Relaxed structures: In0.8125Al0.1875P/GaP0.5625Sb0.4375 on Al0.0625Ga0.9375As(001)

Each layer is strained to the substrate's lattice, and an alloy is one quasirandom cell.

Bulk In0.8125Al0.1875P, strained in its (001) plane (In0.8125Al0.1875P), relaxed in r2SCAN+rVV10:
{"group": "C2", "cell": {"a": 11.304, "b": 11.304, "c": 11.921, "beta": 90.0}, "sites": [["Al", "2a", 0, 0.7455, 0], ["Al", "4c", 0.0002, 0.5022, 0.7524], ["In", "2a", 0, 0.255, 0], ["In", "2b", 0, 0.255, 0.5], ["In", "2b", 0, 0.7453, 0.5], ["In", "4c", 0.0007, 0.9974, 0.2475], ["In", "4c", 0.2454, 0.5002, 0.5002], ["In", "4c", 0.2455, 0.4999, 0.9998], ["In", "4c", 0.2477, 0.7495, 0.7525], ["In", "4c", 0.2479, 0.7504, 0.2478], ["P", "4c", 0.1122, 0.6248, 0.8753], ["P", "4c", 0.1184, 0.6186, 0.3671], ["P", "4c", 0.1187, 0.3814, 0.1327], ["P", "4c", 0.1194, 0.3824, 0.6348], ["P", "4c", 0.1197, 0.8677, 0.1149], ["P", "4c", 0.1252, 0.1256, 0.8772], ["P", "4c", 0.1255, 0.8744, 0.623], ["P", "4c", 0.126, 0.125, 0.375]]}

A superlattice of the two layers (5 Al, 24 Ga, 19 In, 39 P and 9 Sb atoms), relaxed in r2SCAN:
96
Lattice="7.9931 0 0 0 7.9931 0 0 0 35.234" pbc="T T T"
In 4.033 0.094 0.715
In 0.005 4.009 0.673
In 7.957 7.975 0.655
Al 3.999 3.902 0.773
P 2.081 3.97 2.119
P 1.991 0.014 2.179
P 5.919 4.075 2.174
P 6 7.903 2.295
In 2.014 2.014 3.706
In 5.989 2.028 3.697
In 2.038 5.97 3.666
Al 5.962 5.955 3.665
P 7.896 5.978 5.051
P 0.004 1.998 5.199
P 4.102 5.889 5.166
P 4.003 2.093 5.266
Al 4.015 4.012 6.647
In 7.984 4.027 6.67
In 7.979 7.949 6.67
In 4.013 7.966 6.652
P 2.112 4.013 8.073
P 5.888 4.001 8.092
P 2.015 7.979 8.195
P 5.982 7.986 8.213
In 2.044 2.038 9.695
In 5.959 2.034 9.689
In 2.044 5.956 9.699
In 5.956 5.957 9.693
P 7.984 2.009 11.189
P 7.991 5.979 11.169
P 4.018 2.097 11.321
P 4.007 5.894 11.297
Al 4.028 4.015 12.727
In 7.956 4.007 12.73
In 4.016 7.975 12.744
In 7.973 7.977 12.715
P 2.101 4.006 14.079
P 5.887 4.098 14.23
P 1.991 7.99 14.235
P 6 7.883 14.322
In 5.962 2.014 15.705
In 2.04 2.062 15.673
In 2.008 5.936 15.7
Al 5.977 5.969 15.729
P 0.019 2.047 17.18
P 7.907 5.946 17.15
P 4.074 5.962 17.187
P 3.985 2.021 17.282
Ga 0.084 0.015 18.401
Ga 3.891 7.966 18.492
Ga 4.019 4.014 18.607
Ga 7.972 3.981 18.558
P 1.957 7.991 19.847
P 1.976 3.999 19.874
Sb 6.018 0.003 19.967
P 6.022 3.97 19.98
Ga 1.983 2.005 21.231
Ga 1.903 5.995 21.169
Ga 6.146 5.85 21.396
Ga 5.996 2.115 21.468
P 0.074 2.02 22.686
P 3.908 2.028 22.693
P 0.105 5.97 22.705
Sb 3.947 5.986 22.774
Ga 0.121 0.009 24.019
Ga 0.146 3.986 24.047
Ga 3.849 0.187 24.181
Ga 3.825 3.829 24.21
P 1.935 0.055 25.567
Sb 6.032 0.071 25.599
P 1.931 3.945 25.579
Sb 6.032 3.941 25.606
Ga 1.971 5.98 26.829
Ga 1.868 2.021 26.995
Ga 5.97 6.009 27.136
Ga 6.191 2 27.312
P 0.125 2.03 28.626
Sb 3.941 2.017 28.607
Sb 0.074 5.993 28.611
Sb 3.878 5.965 28.616
Ga 0.169 0.169 30.059
Ga 0.055 3.857 30.145
Ga 3.79 0.005 30.194
Ga 3.968 3.978 30.301
Sb 6.012 0.039 31.522
P 6.053 3.928 31.522
P 1.942 0.068 31.629
P 1.955 3.953 31.597
Ga 6.159 5.841 32.897
Ga 1.861 5.991 32.851
Ga 1.998 2.036 33.052
Ga 5.979 2.124 33.077
Sb 3.998 5.89 34.328
P 0.019 5.972 34.313
P 7.979 2.015 34.365
P 4 2.128 34.436
